Ca2NiPt3 (R-3m)

This crystal was derived from Ca2RhPt3 (R-3m; itself a constructed crystal) by replacing Rh by Ni.

Structure relaxed by r2SCAN in our DFT code. Relaxed separately: the hybrid HSE06 (our DFT code), PBEsol (our DFT code) and the machine-learned potential PET-OMat-S.

Computing times, on virtual CPUs of a shared AMD EPYC server
Method | k-points | One run
r2SCAN (our DFT code) | 9×9×9 | 46 s on 1 CPU
PBEsol (our DFT code) | 9×9×9 | 31 s on 1 CPU
r2SCAN+SOC (VASP) | 9×9×9 | not given
SCAN+rVV10 (VASP) | 9×9×9 | not given
r2SCAN (our DFT code, second run) | 9×9×9 | 34 s on 1 CPU
HSE06 (our DFT code) | 7×7×7 | 36 s on 6 CPUs
HISS (our DFT code) | 7×7×7 | 34 s on 6 CPUs
PET-OMat-S | n/a | under 1 s on 1 CPU
PBEsol+DMFT (w2dynamics) | 10×10×10 | not given
One run is the wall time to compute the 6-atom cell from scratch, at fixed geometry with those k-points, plus any analysis of its bands, orbitals and charges, which differs between methods. DMFT's k-points and times are for primitive cells, which can have fewer atoms, and one run covers its bands and all the iterations of its loop.

The properties listed below are for a state with no moment on Ni. HSE06 tends to make a metal's bands too wide and its moments too large, so a GGA is often nearer to measurement. The density of states is a broadened average over interpolated bands, and can be 20% or more from the value at the Fermi level itself.

Property | r2SCAN | HSE06 | PBEsol | PET-OMat-S
Formation energy (eV/atom) | −0.872 | −0.827 | −0.796 | −0.824
Volume per atom (Å³) | 17.68 | 17.78 | 17.35 | 18.05
Bulk modulus (GPa) | n/a | 130 | 141 | 120
Density of states at E_F (states/eV per atom) | 0.73 | 0.62 | 0.78 | n/a
Shear modulus (GPa) | n/a | 57 | 63 | 55
Debye temperature from elasticity (K) | n/a | 286 | 301 | 283
Highest phonon at Γ (cm⁻¹) | 246 | 244 | 254 | 239

It has no band gap in r2SCAN, and the states at the Fermi level are mainly Pt d and Ni d. It has none in HSE06 or HISS either. Dynamical mean-field theory (PBEsol+DMFT in w2dynamics; U = 8.5 eV and J = 0.93 eV on Ni d) describes the paramagnet at 600 K. Such results depend on U and J. The paramagnet is a Fermi liquid. It has a mass enhancement of 1.3 and no large unscreened d moment.

At 0 K, r2SCAN finds no imaginary vibration at the zone centre.

The crystal is trigonal (R-3m). Its primitive cell in POSCAR format:
Ca2NiPt3
1.0
1.5668 4.1574 -2.7138
-3.1337 4.1574 0
1.5668 4.1574 2.7138
Ca Ni Pt
2 1 3
Direct
0.374 0.374 0.374
0.626 0.626 0.626
0 0 0
0 0 0.5
0.5 0 0
0 0.5 0